Relaxed surfaces of Mn5O8 (P4332)

Miller indices refer to the conventional cell with roughly a = 8.4 Å. A slab's termination, or an adsorbate's site, needn't be the most stable one. Unless it was free, the lattice is the bulk crystal's, which may come from another functional.

A (100) slab (40 Mn and 64 O atoms, net moment 76 μB), relaxed in r2SCAN+U:
104
Lattice="8.3306 0 0 0 8.3306 0 0 0 30.7377" pbc="T T F"
O 7.042 1.092 7.881
O 3.175 1.361 7.854
O 5.033 3.001 8.122
Mn 7.056 3.369 8.066
O 3.084 5.005 8.1
Mn 7.271 7.468 8.149
O 1.184 2.997 8.212
O 0.925 7.609 8.234
Mn 1.269 1.106 8.342
Mn 5.123 1.117 8.28
Mn 3.177 3.207 8.275
O 7.383 5.508 8.297
O 5.341 7.54 8.35
Mn 2.125 6.268 8.941
O 2.92 3.161 10.033
O 7.478 3.492 10.042
O 0.841 1.38 10.161
Mn 0.981 3.212 10.185
O 0.988 5.185 10.233
Mn 7.331 5.354 10.18
Mn 5.208 7.285 10.226
O 7.143 7.259 10.234
O 5.496 5.417 10.263
O 3.327 7.107 10.282
O 5.196 0.816 10.423
Mn 4.321 4.097 11.137
Mn 8.308 0.099 11.398
O 1.073 3.352 12.007
O 7.551 5.354 12.09
O 1.285 7.109 12.148
Mn 1.055 5.236 12.217
Mn 3.104 7.206 12.227
O 5.051 7.333 12.16
O 3.216 0.72 12.34
Mn 5.099 0.98 12.271
O 3.01 5.26 12.305
O 4.979 2.793 12.462
O 6.97 0.936 12.572
Mn 1.914 1.972 13.195
Mn 6.248 6.16 13.375
O 1.165 5.111 14.04
O 3.203 6.981 14.113
O 4.941 4.885 14.201
O 5.148 1.079 14.255
Mn 5.039 3.036 14.34
Mn 3.056 5.147 14.261
Mn 7.104 1.04 14.394
O 3.082 3.19 14.386
O 0.62 1.193 14.509
O 6.864 2.923 14.483
O 7.078 7.475 14.631
Mn 8.139 4.264 15.254
Mn 3.974 8.232 15.484
O 2.913 5.021 16.107
O 4.785 2.973 16.229
O 2.699 1.242 16.254
Mn 2.938 3.125 16.343
O 7.247 0.975 16.351
Mn 0.873 1.13 16.398
O 0.983 3.086 16.483
Mn 7.221 7.349 16.476
O 0.776 7.611 16.537
O 7.368 5.515 16.625
O 5.33 7.385 16.698
Mn 2.083 6.336 17.363
Mn 6.08 2.193 17.543
O 2.804 3.229 18.166
O 0.813 1.372 18.276
O 7.381 3.445 18.398
O 7.176 7.236 18.432
Mn 0.933 3.186 18.467
Mn 7.27 5.29 18.511
Mn 5.22 7.26 18.521
O 0.886 5.162 18.578
O 5.45 5.387 18.59
O 3.385 7.142 18.648
O 5.239 0.814 18.73
Mn 4.142 4.066 19.34
Mn 0.156 0.068 19.601
O 1.03 3.349 20.315
Mn 1.043 5.211 20.511
O 2.978 5.237 20.503
O 7.493 5.388 20.456
O 1.33 7.079 20.475
O 5.153 7.311 20.504
Mn 5.146 0.953 20.553
O 5.007 2.786 20.577
Mn 3.166 7.141 20.558
O 3.313 0.673 20.696
O 7.086 1.004 20.705
Mn 6.291 6.228 21.797
Mn 5.434 3.059 22.396
O 1.176 4.956 22.388
O 3.217 6.988 22.44
Mn 7.343 0.959 22.463
O 5.349 1.169 22.526
Mn 0.957 3.048 22.458
O 5.09 4.887 22.504
O 0.867 1.164 22.616
Mn 3.106 5.028 22.588
O 7.249 7.491 22.638
Mn 2.89 0.796 22.672
O 7.341 2.805 22.884
O 2.877 3.074 22.856

A (110) slab (40 Mn and 64 O atoms, net moment 76 μB), relaxed in r2SCAN+U:
104
Lattice="8.3306 0 0 0 11.7813 0 0 0 26.0717" pbc="T T F"
O 7.586 5.631 7.342
O 7.313 0.088 7.522
O 7.198 2.87 7.493
O 6.534 9.02 7.661
Mn 7.204 7.268 7.993
O 0.723 7.683 8.386
O 5.283 7.024 8.465
O 0.771 10.231 8.539
Mn 7.316 1.51 8.649
Mn 7.321 4.335 8.555
Mn 7.223 10.481 8.648
O 5.424 4.49 8.652
Mn 4.942 8.82 8.747
Mn 4.254 2.955 8.787
O 0.878 4.251 8.789
Mn 1.649 6.039 8.84
O 0.903 1.598 8.879
O 5.332 10.623 8.891
O 5.423 1.432 8.997
Mn 1.899 11.722 9.115
Mn 1.003 8.886 9.803
Mn 5.273 5.814 9.93
O 3.27 8.853 9.916
O 7.251 0.044 10.045
O 7.436 2.962 10.01
O 7.126 5.78 9.986
O 3.303 5.865 10.036
Mn 1.026 2.975 10.11
O 7.517 9.06 10.109
Mn 5.302 0.102 10.234
O 2.881 3.145 10.152
O 3.464 11.737 10.279
O 1.335 7.405 10.97
O 5.111 7.3 11.131
O 1.443 10.309 11.107
O 4.983 4.487 11.306
Mn 3.223 7.388 11.284
Mn 3.267 10.266 11.448
O 1.157 4.368 11.528
Mn 3.129 4.486 11.459
O 0.951 1.816 11.64
O 5.21 10.424 11.571
Mn 6.254 2.993 11.662
Mn 8.261 6.064 11.655
Mn 6.395 8.725 11.722
Mn 0.135 11.756 11.73
O 5.416 1.183 11.764
O 3.298 8.726 12.548
O 3.076 6.036 12.561
O 2.988 3.328 12.882
O 3.367 11.392 12.933
Mn 1.098 3.051 12.98
O 7.532 3.335 13.139
Mn 5.263 11.676 13.092
O 7.154 11.399 13.19
O 7.463 6.001 13.523
O 7.241 8.691 13.51
O 1.251 1.762 14.308
Mn 4.3 2.971 14.342
O 5.116 1.129 14.432
Mn 2.23 6.002 14.35
Mn 4.096 8.662 14.417
Mn 2.089 11.734 14.41
O 1.045 4.302 14.501
O 5.322 10.358 14.544
Mn 7.433 4.46 14.624
Mn 7.294 10.241 14.613
Mn 7.388 7.339 14.788
O 0.817 10.24 14.765
O 0.945 7.426 14.94
O 5.609 4.417 14.964
O 5.501 7.321 15.102
Mn 1.137 2.844 15.837
O 7.629 2.99 15.793
O 7.047 11.581 15.919
O 3.085 2.901 16.027
O 3.352 5.666 15.963
O 7.469 8.861 16.035
Mn 5.191 11.752 15.961
Mn 1.108 8.913 16.142
O 2.96 8.947 16.086
O 3.271 11.765 16.062
O 7.435 5.874 16.156
Mn 5.168 5.84 16.269
Mn 6.064 3.005 16.956
O 1.258 1.514 17.075
O 5.069 1.347 17.193
O 1.167 4.103 17.18
Mn 5.815 8.688 17.232
Mn 0.777 5.907 17.325
O 5.043 10.475 17.282
Mn 0.089 11.771 17.284
Mn 3.151 1.435 17.423
Mn 3.058 4.246 17.423
O 1.259 10.237 17.42
O 4.937 4.495 17.532
Mn 3.156 10.391 17.517
O 1.117 7.703 17.606
O 4.888 7.044 17.685
Mn 3.038 7.459 18.079
O 2.368 5.707 18.411
O 3.033 0.075 18.578
O 3.148 2.857 18.55
O 3.421 9.095 18.73

A (210) slab (60 Mn and 96 O atoms, net moment 116 μB), relaxed in r2SCAN+U:
156
Lattice="8.3306 0 0 0 18.6278 0 0 0 25.2697" pbc="T T F"
O 6 1.259 7.54
O 0.068 2.236 7.489
Mn 6.53 3.067 7.691
O 4.706 3.757 7.715
O 6.932 4.967 7.653
O 3.317 5.871 7.7
Mn 5.194 5.583 7.752
Mn 7.438 10.487 7.847
O 1.03 10.605 7.8
O 5.652 10.617 7.802
O 3.124 13.59 7.752
O 7.147 15.1 7.855
Mn 7.652 0.658 8.186
O 3.218 18.044 8.231
Mn 2.135 12.193 8.264
O 6.873 17.626 8.261
Mn 5.02 18.159 8.343
O 7.723 8.686 8.417
Mn 3.033 4.177 8.561
O 1.222 4.26 8.596
O 3.085 8.763 8.589
Mn 7.279 13.461 8.57
Mn 1.22 8.876 8.678
O 5.434 13.233 8.717
O 0.812 13.446 8.771
Mn 4.113 14.549 8.89
Mn 8.229 5.726 8.992
O 5.14 6.995 8.971
O 1.348 7.118 9.144
Mn 0.89 2.54 9.192
O 2.796 2.476 9.163
Mn 3.25 6.968 9.275
Mn 7.138 16.142 9.339
O 0.81 0.586 9.424
O 3.458 11.333 9.363
Mn 5.321 11.513 9.393
O 7.261 11.659 9.382
O 5.169 16.126 9.407
O 0.718 16.221 9.521
Mn 1.991 17.686 9.511
O 7.366 2.686 9.575
Mn 6.387 8.189 9.886
O 5.06 0.121 10.103
O 3.199 5.204 10.086
O 1.408 9.701 10.266
Mn 3.294 9.662 10.291
Mn 0.985 14.492 10.341
O 2.834 14.686 10.309
O 5.22 9.823 10.371
O 7.409 14.542 10.376
Mn 4.211 1.882 10.541
O 7.395 5.123 10.758
O 3.384 7.889 10.897
Mn 0.12 11.157 10.992
O 6.923 17.08 11.025
O 0.949 3.087 11.102
Mn 5.114 17.18 11.103
O 5.37 12.189 11.242
O 3.132 17.203 11.168
O 5.472 3.165 11.328
Mn 7.265 3.269 11.307
O 0.993 12.898 11.393
O 7.171 7.712 11.645
Mn 2.063 4.725 11.748
Mn 6.149 13.932 11.852
O 3.378 10.425 11.979
O 4.899 15.489 11.979
Mn 1.017 1.449 12.147
O 7.48 1.582 12.141
O 1.126 15.301 12.071
Mn 3.071 15.456 12.074
O 2.986 1.398 12.18
Mn 5.259 10.608 12.182
O 7.139 10.345 12.251
Mn 7.242 5.988 12.361
O 5.371 5.902 12.54
O 0.808 6.049 12.591
Mn 8.177 16.886 12.551
Mn 4.012 7.33 12.718
O 4.973 18.167 12.679
O 1.205 18.314 12.73
Mn 3.077 18.228 12.909
O 2.973 13.871 13.019
O 3.315 4.007 13.129
Mn 5.182 4.139 13.123
O 7.151 4.19 13.09
Mn 1.094 13.608 13.088
Mn 7.236 8.761 13.196
O 5.291 8.915 13.199
O 0.733 8.727 13.291
O 7.543 13.792 13.291
Mn 1.984 10.284 13.418
Mn 6.228 0.863 13.522
O 3.006 16.504 13.625
O 1.307 2.424 13.942
O 5.158 11.318 13.877
Mn 3.099 2.319 13.963
O 1.205 12.027 14.028
O 7.297 7.013 14.102
O 5.114 2.501 14.167
Mn 0.949 7.036 14.167
O 2.758 7.136 14.245
Mn 4.285 13.059 14.278
O 7.549 16.327 14.373
O 3.23 0.465 14.511
Mn 0.046 3.707 14.729
O 3.243 9.675 14.894
Mn 5.15 9.725 14.929
O 1.055 14.393 14.899
O 7 9.531 14.961
O 5.573 14.515 15.003
Mn 7.46 14.554 14.979
O 7.364 0.384 15.184
O 0.895 5.468 15.166
Mn 2.221 16.027 15.384
O 3.201 2.902 15.695
O 4.883 7.995 15.749
O 4.975 5.002 15.846
Mn 6.156 6.531 15.759
O 1.003 8.09 15.863
Mn 2.972 8.074 15.931
O 3.095 12.557 15.887
Mn 1.155 12.703 15.877
O 7.623 12.883 15.907
Mn 7.415 17.248 15.994
Mn 5.055 3.049 16.077
O 6.962 3.112 16.106
O 5.513 17.098 16.125
O 0.975 17.221 16.299
Mn 4.063 18.49 16.278
Mn 8.278 9.667 16.38
O 4.977 10.77 16.498
O 1.269 10.984 16.553
Mn 5.386 15.34 16.592
O 5.388 1.328 16.673
Mn 7.198 1.411 16.708
Mn 3.114 10.755 16.7
O 7.25 15.453 16.681
Mn 0.855 6.058 16.927
O 3.558 15.53 16.852
O 7.383 6.172 17.039
O 2.707 6.59 17.009
Mn 6.301 12.023 17.006
Mn 3.487 4.93 17.084
O 2.982 9.116 17.415
Mn 3.273 13.729 17.423
Mn 1.028 0.005 17.518
O 7.289 10.626 17.518
O 1.487 13.599 17.467
O 5.195 13.611 17.469
O 2.767 0.621 17.617
O 0.541 1.832 17.555
Mn 2.365 2.522 17.579
O 7.482 18.346 17.57
O 1.835 4.329 17.73
O 4.234 3.352 17.78
